Relaxed structures from a DFT study of OCH3 adsorbed on α-cristobalite SiO2(101) with 4.9 single silanols per nm²

They can include metastable forms and reference structures, such as a clean host or a free molecule. Learned potentials proposed many of the starting structures, and made any amorphous part.

A slab (CH19O65Si32, net moment 1 μB), relaxed in r2SCAN+rVV10 with the first 40 atoms held:
117
Lattice="12.8567 0 0 -2.0524 12.6918 0 0 0 25" pbc="T T F"
H 7.08 2.814 5
H 3.353 5.987 5
H -0.375 9.16 5
H 8.755 12.333 5
H 1.73 0.184 5.474
H 10.859 3.357 5.474
H 7.132 6.53 5.474
H 3.405 9.703 5.474
O 5.86 1.102 6.332
O 2.133 4.275 6.332
O 11.262 7.448 6.332
O 7.535 10.621 6.332
Si 6.589 2.542 6.355
Si 2.862 5.715 6.355
Si -0.866 8.888 6.355
Si 8.264 12.061 6.355
Si 2.254 0.294 6.843
O 9.267 0.518 6.773
Si 11.383 3.467 6.843
O 5.539 3.691 6.773
Si 7.656 6.64 6.843
O 1.812 6.864 6.773
Si 3.929 9.813 6.843
O 10.941 10.037 6.773
O 0 2.816 6.898
O 9.129 5.989 6.898
O 5.402 9.162 6.898
O 1.675 12.335 6.898
Si 5.232 0.017 7.345
O 2.383 1.84 7.29
Si 1.505 3.19 7.345
O 11.512 5.013 7.29
Si 10.634 6.363 7.345
O 7.785 8.186 7.29
Si 6.907 9.536 7.345
O 4.058 11.358 7.29
O 7.806 2.577 7.414
O 4.078 5.75 7.414
O 0.351 8.923 7.414
O 9.48 12.096 7.414
Si 9.1 1.717 7.85
O 10.408 2.668 7.866
Si 5.381 4.893 7.851
O 6.68 5.85 7.863
Si 1.652 8.067 7.853
O 2.954 9.021 7.863
Si 10.779 11.238 7.854
O -0.775 12.194 7.863
O 5.272 0.665 8.817
O 10.657 7.012 8.818
O 6.938 10.185 8.819
O 1.5 3.788 8.852
O 8.848 1.138 9.334
O 5.209 4.323 9.354
O 1.475 7.506 9.359
O 10.592 10.662 9.353
Si 4.588 0.418 10.248
O 9.25 5.314 10.239
O 5.483 8.515 10.221
O 1.729 11.705 10.208
Si 0.872 3.583 10.327
Si 9.996 6.752 10.261
Si 6.265 9.933 10.257
O 0.062 2.186 10.379
O 3.582 1.638 10.57
O 8.953 7.939 10.596
O 5.237 11.13 10.593
O -0.102 4.824 10.677
Si 9.368 1.313 10.856
Si 5.697 4.542 10.884
Si 1.954 7.737 10.891
Si 11.058 10.869 10.892
O 10.826 0.647 10.99
O 7.167 3.935 11.138
O 3.421 7.119 11.149
O -0.318 10.27 11.133
O 9.523 2.874 11.244
O 5.801 6.108 11.259
O 2.077 9.307 11.256
O -1.696 12.428 11.287
O 5.736 0.42 11.387
Si 12.322 1.083 11.415
O 2.054 3.581 11.441
Si 8.726 4.271 11.373
O 11.162 6.808 11.376
Si 4.973 7.486 11.371
O 7.422 9.945 11.388
Si 1.222 10.673 11.357
Si 3.401 2.734 11.747
Si 8.737 9.071 11.738
Si 5.003 12.248 11.744
O 8.326 0.55 11.835
O 4.642 3.765 11.831
Si -0.368 5.979 11.787
O 10.017 10.053 11.828
O 0.903 6.978 11.855
O 8.972 4.943 12.837
O 5.213 8.179 12.83
O 1.445 11.391 12.81
O 12.267 1.631 12.926
H 6.126 8.15 13.15
H 2.353 11.363 13.144
H 3.258 1.012 13.168
O 3.243 1.977 13.179
H 9.882 4.908 13.166
O -0.745 5.36 13.235
O 8.377 8.352 13.157
O 4.645 11.514 13.155
H 8.773 7.491 13.328
H 4.995 10.626 13.29
H 0.129 2.105 13.364
H -0.116 4.772 13.688
O 0.857 3.476 14.452
H 2.742 3.259 14.961
C 1.773 3.507 15.449
H 1.848 4.472 15.958
H 1.631 2.665 16.143

A slab (CH19O65Si32, net moment 1 μB), relaxed in r2SCAN+rVV10 with the first 40 atoms held:
117
Lattice="12.8567 0 0 -2.0524 12.6918 0 0 0 25" pbc="T T F"
H 7.08 2.814 5
H 3.353 5.987 5
H -0.375 9.16 5
H 8.755 12.333 5
H 1.73 0.184 5.474
H 10.859 3.357 5.474
H 7.132 6.53 5.474
H 3.405 9.703 5.474
O 5.86 1.102 6.332
O 2.133 4.275 6.332
O 11.262 7.448 6.332
O 7.535 10.621 6.332
Si 6.589 2.542 6.355
Si 2.862 5.715 6.355
Si -0.866 8.888 6.355
Si 8.264 12.061 6.355
Si 2.254 0.294 6.843
O 9.267 0.518 6.773
Si 11.383 3.467 6.843
O 5.539 3.691 6.773
Si 7.656 6.64 6.843
O 1.812 6.864 6.773
Si 3.929 9.813 6.843
O 10.941 10.037 6.773
O 0 2.816 6.898
O 9.129 5.989 6.898
O 5.402 9.162 6.898
O 1.675 12.335 6.898
Si 5.232 0.017 7.345
O 2.383 1.84 7.29
Si 1.505 3.19 7.345
O 11.512 5.013 7.29
Si 10.634 6.363 7.345
O 7.785 8.186 7.29
Si 6.907 9.536 7.345
O 4.058 11.358 7.29
O 7.806 2.577 7.414
O 4.078 5.75 7.414
O 0.351 8.923 7.414
O 9.48 12.096 7.414
Si 10.777 11.239 7.847
Si 9.106 1.719 7.853
O 10.408 2.675 7.863
Si 5.376 4.892 7.859
O 6.681 5.845 7.864
Si 1.646 8.067 7.852
O 2.956 9.013 7.866
O -0.773 12.19 7.864
O 5.282 0.631 8.836
O 1.544 3.83 8.823
O 10.652 7 8.826
O 6.954 10.143 8.837
O 10.546 10.671 9.337
O 8.924 1.15 9.354
O 5.173 4.346 9.368
O 1.405 7.524 9.356
O 0.098 2.135 10.208
O 9.207 5.327 10.24
O 1.788 11.628 10.232
Si 4.624 0.352 10.279
Si 0.881 3.552 10.261
Si 9.995 6.743 10.274
O 5.49 8.492 10.286
Si 6.309 9.892 10.288
O 3.597 1.554 10.606
O -0.142 4.748 10.611
O 8.983 7.945 10.633
O 5.297 11.111 10.6
Si 9.409 1.361 10.887
Si 5.64 4.517 10.912
Si 1.905 7.68 10.885
Si 11.071 10.861 10.855
O 3.377 7.042 11.027
O -0.319 10.211 10.999
O 10.883 0.75 11.124
O 7.123 3.92 11.116
O 9.507 2.923 11.277
O -1.641 12.422 11.252
O 5.777 0.357 11.417
Si 12.435 1.108 11.357
O 2.039 3.544 11.391
Si 8.666 4.299 11.376
O 5.721 6.069 11.362
O 11.166 6.737 11.388
Si 4.897 7.456 11.385
O 2.029 9.225 11.363
O 7.446 9.884 11.432
Si 1.2 10.619 11.363
Si 5.077 12.222 11.75
O 8.362 0.572 11.836
Si 3.354 2.672 11.752
O 4.615 3.68 11.846
Si -0.382 5.867 11.756
Si 8.802 9.065 11.798
O 10.038 10.104 11.832
O 0.888 6.869 11.851
O -0.196 1.812 12.812
O 8.833 4.986 12.842
O 1.324 11.389 12.784
O 5.002 8.11 12.872
H 5.151 9.059 12.966
O 4.924 11.35 13.118
H 3.265 0.985 13.209
H 0.707 1.765 13.158
O 3.018 1.919 13.158
O -0.71 5.143 13.176
H 9.734 5.062 13.183
H -0.438 4.222 13.271
H 8.326 7.506 13.324
O 8.704 8.388 13.26
H 1.764 10.917 13.529
H 4.671 11.763 13.945
H 3.196 8.328 14.079
H 1.438 8.441 14.287
C 2.393 8.74 14.74
O 2.602 10.08 14.752
H 2.57 8.278 15.719

A slab (CH19O65Si32, net moment 1 μB), relaxed in r2SCAN+rVV10 with the first 40 atoms held:
117
Lattice="12.8567 0 0 -2.0524 12.6918 0 0 0 25" pbc="T T F"
H 7.08 2.814 5
H 3.353 5.987 5
H -0.375 9.16 5
H 8.755 12.333 5
H 1.73 0.184 5.474
H 10.859 3.357 5.474
H 7.132 6.53 5.474
H 3.405 9.703 5.474
O 5.86 1.102 6.332
O 2.133 4.275 6.332
O 11.262 7.448 6.332
O 7.535 10.621 6.332
Si 6.589 2.542 6.355
Si 2.862 5.715 6.355
Si -0.866 8.888 6.355
Si 8.264 12.061 6.355
Si 2.254 0.294 6.843
O 9.267 0.518 6.773
Si 11.383 3.467 6.843
O 5.539 3.691 6.773
Si 7.656 6.64 6.843
O 1.812 6.864 6.773
Si 3.929 9.813 6.843
O 10.941 10.037 6.773
O 0 2.816 6.898
O 9.129 5.989 6.898
O 5.402 9.162 6.898
O 1.675 12.335 6.898
Si 5.232 0.017 7.345
O 2.383 1.84 7.29
Si 1.505 3.19 7.345
O 11.512 5.013 7.29
Si 10.634 6.363 7.345
O 7.785 8.186 7.29
Si 6.907 9.536 7.345
O 4.058 11.358 7.29
O 7.806 2.577 7.414
O 4.078 5.75 7.414
O 0.351 8.923 7.414
O 9.48 12.096 7.414
Si 9.1 1.717 7.85
O 10.408 2.668 7.866
Si 5.381 4.893 7.851
O 6.68 5.851 7.863
Si 1.652 8.067 7.853
O 2.954 9.021 7.863
Si 10.779 11.238 7.854
O -0.775 12.194 7.863
O 5.272 0.665 8.817
O 10.656 7.012 8.818
O 6.937 10.185 8.82
O 1.501 3.79 8.851
O 8.85 1.138 9.335
O 5.209 4.322 9.353
O 1.474 7.506 9.359
O 10.592 10.663 9.353
Si 4.587 0.419 10.248
O 9.246 5.318 10.239
O 5.48 8.518 10.223
O 1.728 11.706 10.209
Si 0.87 3.585 10.325
Si 9.994 6.755 10.26
Si 6.263 9.935 10.257
O 0.059 2.188 10.374
O 3.58 1.639 10.568
O 8.952 7.944 10.595
O 5.237 11.134 10.592
O -0.104 4.825 10.675
Si 9.368 1.317 10.857
Si 5.695 4.543 10.884
Si 1.952 7.738 10.891
Si 11.057 10.871 10.892
O 10.826 0.651 10.999
O 7.165 3.936 11.141
O -0.32 10.272 11.135
O 9.521 2.878 11.243
O 3.42 7.12 11.151
O 5.799 6.109 11.258
O 2.074 9.307 11.255
O -1.696 12.431 11.286
O 5.734 0.422 11.387
Si 12.324 1.087 11.415
O 2.051 3.582 11.44
Si 8.724 4.274 11.374
O 11.16 6.809 11.375
Si 4.971 7.488 11.372
O 7.42 9.947 11.388
Si 1.221 10.674 11.358
Si 3.398 2.734 11.746
Si 8.736 9.074 11.738
Si 5.002 12.251 11.743
O 8.323 0.554 11.835
O 4.638 3.768 11.831
Si -0.371 5.979 11.786
O 10.015 10.057 11.828
O 0.901 6.979 11.855
O 8.972 4.946 12.838
O 5.212 8.178 12.831
O 1.445 11.391 12.81
O 12.277 1.64 12.925
H 6.125 8.15 13.15
H 2.353 11.364 13.144
H 3.259 1.014 13.17
O 3.239 1.98 13.178
H 9.882 4.91 13.166
O -0.748 5.359 13.232
O 8.376 8.353 13.156
O 4.645 11.517 13.154
H 8.774 7.493 13.327
H 4.997 10.63 13.291
H 0.15 2.098 13.362
H -0.121 4.767 13.683
O 0.875 3.497 14.451
H 2.778 3.352 14.924
C 1.816 3.601 15.421
H 1.876 4.591 15.882
H 1.712 2.791 16.159

A slab (CH19O65Si32, net moment 1 μB), relaxed in r2SCAN+rVV10 with the first 40 atoms held:
117
Lattice="12.8567 0 0 -2.0524 12.6918 0 0 0 25" pbc="T T F"
H 7.08 2.814 5
H 3.353 5.987 5
H -0.375 9.16 5
H 8.755 12.333 5
H 1.73 0.184 5.474
H 10.859 3.357 5.474
H 7.132 6.53 5.474
H 3.405 9.703 5.474
O 5.86 1.102 6.332
O 2.133 4.275 6.332
O 11.262 7.448 6.332
O 7.535 10.621 6.332
Si 6.589 2.542 6.355
Si 2.862 5.715 6.355
Si -0.866 8.888 6.355
Si 8.264 12.061 6.355
Si 2.254 0.294 6.843
O 9.267 0.518 6.773
Si 11.383 3.467 6.843
O 5.539 3.691 6.773
Si 7.656 6.64 6.843
O 1.812 6.864 6.773
Si 3.929 9.813 6.843
O 10.941 10.037 6.773
O 0 2.816 6.898
O 9.129 5.989 6.898
O 5.402 9.162 6.898
O 1.675 12.335 6.898
Si 5.232 0.017 7.345
O 2.383 1.84 7.29
Si 1.505 3.19 7.345
O 11.512 5.013 7.29
Si 10.634 6.363 7.345
O 7.785 8.186 7.29
Si 6.907 9.536 7.345
O 4.058 11.358 7.29
O 7.806 2.577 7.414
O 4.078 5.75 7.414
O 0.351 8.923 7.414
O 9.48 12.096 7.414
Si 1.645 8.064 7.849
Si 10.783 11.24 7.848
Si 9.105 1.716 7.852
O 10.406 2.674 7.865
Si 5.378 4.894 7.856
O 6.682 5.846 7.865
O 2.954 9.013 7.866
O -0.774 12.197 7.861
O 5.266 0.657 8.824
O 1.545 3.835 8.821
O 10.626 6.999 8.83
O 6.951 10.147 8.838
O 8.911 1.118 9.341
O 1.388 7.495 9.338
O 10.613 10.67 9.346
O 5.188 4.348 9.369
O 0.064 2.168 10.2
O 5.48 8.479 10.236
O 1.8 11.643 10.228
Si 4.612 0.38 10.267
Si 0.865 3.574 10.254
O 9.206 5.348 10.292
Si 9.99 6.77 10.295
Si 6.29 9.885 10.284
O 3.579 1.573 10.612
O -0.149 4.778 10.594
O 5.269 11.099 10.6
O 8.988 7.973 10.675
Si 9.394 1.322 10.873
Si 5.647 4.526 10.912
Si 1.916 7.663 10.857
Si -1.76 10.897 10.875
O 3.386 7.017 10.971
O 10.875 0.728 11.108
O -0.293 10.274 11.127
O 9.497 2.893 11.229
O 7.122 3.918 11.154
O -1.627 12.467 11.24
Si 12.415 1.13 11.345
Si 4.891 7.457 11.349
O 2.065 9.219 11.272
O 5.776 0.404 11.39
O 2.019 3.561 11.388
Si 8.677 4.271 11.382
O 5.742 6.077 11.368
O 11.18 6.773 11.388
O 7.419 9.886 11.438
Si 1.26 10.616 11.37
Si 3.339 2.7 11.75
Si 5.039 12.219 11.746
O 8.359 0.532 11.833
O 4.604 3.707 11.844
Si -0.377 5.891 11.751
O 0.906 6.873 11.845
Si 8.798 9.114 11.824
O 10.03 10.158 11.819
O -0.235 1.84 12.802
O 4.974 8.216 12.783
O 1.496 11.315 12.826
O 8.869 4.87 12.885
H 0.66 1.781 13.165
O 3.005 1.979 13.172
H -0.445 4.23 13.249
O -0.727 5.148 13.157
H 9.774 5.061 13.171
H 2.402 11.271 13.162
O 4.695 11.485 13.159
H 3.32 1.075 13.288
O 8.764 8.518 13.316
H 5.013 10.578 13.258
H 5.436 7.738 13.497
H 8.074 7.928 13.642
H 7.202 5.04 14.171
O 6.669 6.915 14.439
C 6.627 5.649 14.911
H 5.618 5.243 15.034
H 7.247 5.543 15.815

A slab (CH19O65Si32, net moment 1 μB), relaxed in r2SCAN+rVV10 with the first 40 atoms held:
117
Lattice="12.8567 0 0 -2.0524 12.6918 0 0 0 25" pbc="T T F"
H 7.08 2.814 5
H 3.353 5.987 5
H -0.375 9.16 5
H 8.755 12.333 5
H 1.73 0.184 5.474
H 10.859 3.357 5.474
H 7.132 6.53 5.474
H 3.405 9.703 5.474
O 5.86 1.102 6.332
O 2.133 4.275 6.332
O 11.262 7.448 6.332
O 7.535 10.621 6.332
Si 6.589 2.542 6.355
Si 2.862 5.715 6.355
Si -0.866 8.888 6.355
Si 8.264 12.061 6.355
Si 2.254 0.294 6.843
O 9.267 0.518 6.773
Si 11.383 3.467 6.843
O 5.539 3.691 6.773
Si 7.656 6.64 6.843
O 1.812 6.864 6.773
Si 3.929 9.813 6.843
O 10.941 10.037 6.773
O 0 2.816 6.898
O 9.129 5.989 6.898
O 5.402 9.162 6.898
O 1.675 12.335 6.898
Si 5.232 0.017 7.345
O 2.383 1.84 7.29
Si 1.505 3.19 7.345
O 11.512 5.013 7.29
Si 10.634 6.363 7.345
O 7.785 8.186 7.29
Si 6.907 9.536 7.345
O 4.058 11.358 7.29
O 7.806 2.577 7.414
O 4.078 5.75 7.414
O 0.351 8.923 7.414
O 9.48 12.096 7.414
Si 9.108 1.721 7.848
Si 10.774 11.237 7.849
O 10.408 2.678 7.862
Si 5.377 4.889 7.851
O 6.678 5.847 7.864
Si 1.651 8.067 7.856
O 2.955 9.018 7.865
O -0.774 12.186 7.865
O 5.277 0.628 8.838
O 1.539 3.83 8.824
O 10.674 7.008 8.821
O 6.899 10.172 8.83
O 8.939 1.151 9.346
O 5.183 4.292 9.341
O 10.517 10.669 9.338
O 1.46 7.521 9.369
O 0.124 2.124 10.228
O 9.194 5.34 10.2
O 1.753 11.652 10.235
Si 4.615 0.365 10.283
Si 0.885 3.553 10.267
Si 9.994 6.747 10.254
O 5.48 8.52 10.292
Si 6.264 9.943 10.295
O 3.594 1.58 10.599
O -0.148 4.746 10.612
O 8.98 7.951 10.594
O 5.26 11.145 10.675
Si 9.422 1.378 10.875
Si 5.667 4.496 10.873
Si 1.92 7.699 10.912
Si 11.045 10.837 10.857
O -0.341 10.19 10.97
O 10.889 0.756 11.127
O 7.148 3.901 11.108
O 9.555 2.948 11.241
O 5.769 6.066 11.23
O 3.395 7.092 11.154
Si 8.688 4.303 11.345
Si 1.164 10.631 11.348
O -1.662 12.392 11.272
O 5.744 0.367 11.438
Si 12.442 1.097 11.37
O 2.049 3.577 11.39
O 11.149 6.735 11.388
Si 4.95 7.444 11.382
O 2.015 9.251 11.368
O 7.453 9.946 11.388
Si 3.365 2.7 11.746
Si -0.388 5.873 11.75
O 8.354 0.638 11.819
O 4.632 3.704 11.833
O 0.877 6.88 11.844
Si 8.753 9.063 11.751
O 10.036 10.046 11.845
Si 5.071 12.286 11.824
O -0.179 1.796 12.827
O 8.894 5.013 12.802
O 1.247 11.39 12.782
O 5.142 8.044 12.885
H 0.727 1.751 13.162
O 3.02 1.965 13.158
H 9.788 4.953 13.166
O -0.722 5.153 13.173
H 8.686 7.403 13.25
H 6.046 8.233 13.172
O 8.404 8.321 13.158
H 3.338 1.058 13.257
H -0.406 4.249 13.289
O 5.037 11.69 13.315
H 1.711 10.911 13.495
H 4.35 11.093 13.639
H 3.462 8.202 14.165
O 2.94 10.079 14.433
C 2.884 8.812 14.9
H 1.871 8.412 15.011
H 3.494 8.699 15.811
